Computed properties of Sc4N2Se3 (C2/m)

The starting structure is a guess, made by putting other elements into another crystal's structure, and relaxing or resizing it with learned potentials.

Method
Structure relaxed by HSE06 in the program VASP. Relaxed separately: r2SCAN (VASP) and the machine-learned potential SevenNet-0.

Computing times, on virtual CPUs of a shared Intel Xeon server
Method | k-points | One run
HSE06 (VASP) | 3×3×3 | 6.5 min on 16 CPUs
r2SCAN (VASP) | 8×8×8 | 3.8 min on 8 CPUs
revTPSS (VASP) | 8×8×8 | 7.6 min on 4 CPUs
PBE0 (VASP) | 4×4×4 | 18 min on 16 CPUs
SevenNet-0 | n/a | under 1 s on 1 CPU
One run is the wall time to compute the 9-atom cell from scratch, at fixed geometry with those k-points, plus any analysis of its bands, orbitals and charges, which differs between methods. Semilocal runs correct the energies, forces and stresses of HSE06 (VASP) for a coarse k-mesh, and a single run's time leaves them out.

The HSE06 k-mesh is coarse, which can put its gap about 0.1 eV off.

Structure
The crystal is monoclinic (C2/m). Its primitive cell in JSON:
{"lattice_angstrom": [[0.0, -3.6836, 0.0], [-6.2593, 1.8418, -0.0287], [-0.2092, 1.8418, -7.4355]], "species": ["N", "N", "Sc", "Sc", "Sc", "Sc", "Se", "Se", "Se"], "fractional": [[0.6444, 0.9227, 0.366], [0.3556, 0.0773, 0.634], [0.7644, 0.8881, 0.6407], [0.2356, 0.1119, 0.3593], [0.5556, 0.2697, 0.8415], [0.4444, 0.7303, 0.1585], [0.0, 0.0, 0.0], [0.8294, 0.4326, 0.2262], [0.1706, 0.5674, 0.7738]]}

Properties
Band gap (eV): HSE06 gives 2.29, r2SCAN gives 1.66
Formation energy (eV/atom): HSE06 gives −1.958, r2SCAN gives −2.006, SevenNet-0 gives −1.765
Volume per atom (Å³): HSE06 gives 19.05, r2SCAN gives 19.16, SevenNet-0 gives 19.26
Bulk modulus (GPa): SevenNet-0 gives 70

In HSE06 the gap is indirect. PBE0 typically makes a semiconductor's gap 0.5 eV too wide. The hybrid PBE0 in the program VASP disagrees on the band gap, giving 2.96 eV.

Stability
At 0 K, SevenNet-0 finds no imaginary vibration in a supercell of 36 atoms.